Relaxed surfaces of AgCuAl2Te4 (I-4)

Miller indices refer to the conventional cell with roughly a = 6.2 Å, c = 12.0 Å. A slab's termination, or an adsorbate's site, needn't be the most stable one. Unless it was free, the lattice is the bulk crystal's, which may come from another functional.

A (101) slab (3 Ag, 6 Al, 3 Cu and 12 Te atoms), relaxed in r2SCAN with the first 10 atoms held:
24
Lattice="6.1918 0 0 -3.0959 6.7988 0 0 0 30.1809" pbc="T T F"
Cu 3.096 2.695 11.956
Te 1.627 0.686 12.713
Al 0 5.389 13.334
Te -1.507 3.311 13.921
Al 0 1.285 14.712
Te 1.469 6.112 15.397
Ag 3.096 3.979 16.09
Te 1.507 1.829 16.818
Cu 0 6.674 17.468
Te -1.469 4.665 18.225
Te 1.488 3.384 7.188
Te -1.486 6.04 8.178
Al 2.646 1.559 8.487
Al 0.02 4.134 9.181
Te 4.656 2.094 9.994
Ag -2.926 6.707 10.446
Te 1.526 4.673 11.301
Al 0.005 2.582 18.846
Te 4.714 0.466 19.421
Al 3.183 5.275 20.312
Te 1.583 3.204 20.865
Ag 2.749 0.578 21.285
Cu -0.213 4.62 21.772
Te -2.101 5.85 22.67

A (101) slab (3 Ag, 6 Al, 3 Cu and 12 Te atoms), relaxed in r2SCAN with the first 10 atoms held:
24
Lattice="6.1918 0 0 -3.0959 6.7988 0 0 0 30.2445" pbc="T T F"
Te 1.469 6.112 12.019
Ag 3.096 3.979 12.713
Te 1.507 1.829 13.44
Cu 0 6.674 14.091
Te -1.469 4.665 14.848
Al 0 2.569 15.469
Te 4.684 0.491 16.056
Al 3.096 5.264 16.847
Te 1.469 3.293 17.532
Ag 3.096 1.16 18.225
Te 1.072 4.499 7.619
Ag 3.057 6.068 8.201
Cu 2.714 3.226 9.042
Te 1.745 0.777 9.388
Al 0.11 5.381 9.864
Te -1.466 3.355 10.573
Al 0.001 1.268 11.337
Te -1.606 5.796 18.943
Cu 0.081 3.933 19.645
Te 4.837 1.851 20.285
Al 3.098 6.453 21.021
Al 2.647 2.242 21.576
Te 1.461 4.527 21.758
Te 1.604 0.368 22.927

A (110) slab (3 Ag, 6 Al, 3 Cu and 12 Te atoms), relaxed in r2SCAN with the first 8 atoms held:
24
Lattice="7.4705 0 0 -2.3384 7.095 0 0 0 25.4573" pbc="T T F"
Te 3.865 2.642 11.578
Al 3.735 0 11.663
Cu -1.169 3.548 11.663
Te -1.072 6.145 11.747
Te -0.049 2.633 13.825
Al 0 0 13.852
Ag 2.566 3.548 13.852
Te 2.616 6.318 13.879
Te -0.964 6.17 6.756
Te 3.767 2.723 7.314
Cu 3.307 0.215 7.911
Al 5.986 4.008 7.972
Ag -2.081 6.79 9.187
Al 2.518 3.535 9.47
Te 2.598 6.18 9.509
Te 0.049 2.607 9.551
Te -1.006 6.165 15.912
Al 6.228 3.532 16.02
Te 3.796 2.506 16.157
Cu 1.543 6.815 16.225
Al 2.199 4.066 17.479
Ag 7.043 0.25 17.609
Te -0.004 2.911 18.227
Te 2.419 6.305 18.576

A (102) slab (5 Ag, 10 Al, 5 Cu and 20 Te atoms), relaxed in r2SCAN with the first 8 atoms held:
40
Lattice="6.1918 0 0 0 17.3179 0 0 0 23.2402" pbc="T T F"
Te 1.589 4.092 11.528
Al 3.096 1.919 11.633
Al 3.096 6.249 11.633
Cu 3.096 10.578 11.633
Te 1.507 12.638 11.639
Ag 3.096 14.908 11.633
Te 1.627 8.433 11.712
Te 1.469 17.15 11.655
Te 1.73 8.538 6.872
Te 1.166 4.38 7.026
Te 1.346 17.018 7.159
Te 1.443 12.76 7.352
Ag 2.435 2.111 7.901
Al 2.503 6.279 7.956
Cu 2.55 14.983 7.995
Al 2.66 10.614 8.066
Ag 0.268 8.334 9.268
Al 0.062 17.15 9.348
Cu 0.154 4.014 9.358
Te 4.667 14.985 9.376
Te 4.693 1.981 9.51
Te 4.604 6.178 9.465
Al 6.135 12.846 9.508
Te 4.701 10.589 9.595
Te 4.663 10.509 13.719
Te 4.65 1.909 13.771
Te 4.586 6.191 13.802
Al 6.17 12.626 13.801
Te 4.835 14.953 13.794
Cu 0.057 17.156 13.826
Al 0.01 8.31 13.892
Ag 0.452 4.155 14.088
Al 2.626 14.976 15.073
Cu 2.517 6.106 15.337
Al 2.616 2.025 15.354
Ag 2.532 10.371 15.421
Te 1.432 12.88 15.97
Te 1.475 17.084 16.021
Te 1.208 8.141 16.129
Te 1.691 4.014 16.543

A (110) slab (6 Ag, 12 Al, 6 Cu and 24 Te atoms), relaxed in r2SCAN with the first 24 atoms held:
48
Lattice="8.7566 0 0 0 12.106 0 0 0 27.5891" pbc="T T F"
Ag 0 0 11.605
Al 4.378 0 11.605
Te 2.274 1.583 11.633
Te 6.483 1.583 11.578
Al 0 6.053 11.605
Ag 4.378 6.053 11.605
Te 2.105 7.636 11.578
Te 6.652 7.636 11.633
Te 0.027 4.47 13.71
Te 4.405 10.523 13.71
Cu 2.189 3.026 13.795
Al 6.567 3.026 13.795
Al 2.189 9.079 13.795
Cu 6.567 9.079 13.795
Te 4.351 4.47 13.879
Te 8.729 10.523 13.879
Al 0 0 15.984
Ag 4.378 0 15.984
Te 2.105 1.583 15.957
Te 6.652 1.583 16.011
Ag 0 6.053 15.984
Al 4.378 6.053 15.984
Te 2.274 7.636 16.011
Te 6.483 7.636 15.957
Te 6.527 1.947 6.828
Te 2.005 1.869 7.329
Ag 4.424 0.718 7.93
Al 8.444 1.205 8.243
Te 8.755 10.701 8.98
Cu 6.749 2.944 9.238
Te 4.641 4.606 9.265
Al 2.46 3.282 9.505
Te 0.115 4.599 9.46
Te 4.35 10.563 9.465
Cu 1.99 9.731 10.186
Al 6.723 9.776 10.247
Al 2.034 3.723 17.342
Cu 6.767 3.678 17.403
Te 4.406 4.51 18.125
Al 6.297 9.335 18.084
Te 8.641 10.652 18.129
Te 4.115 10.659 18.324
Cu 2.007 8.997 18.351
Te 0.001 4.648 18.609
Al 0.313 7.258 19.346
Ag 4.333 6.771 19.659
Te 6.752 7.922 20.26
Te 2.23 8 20.762
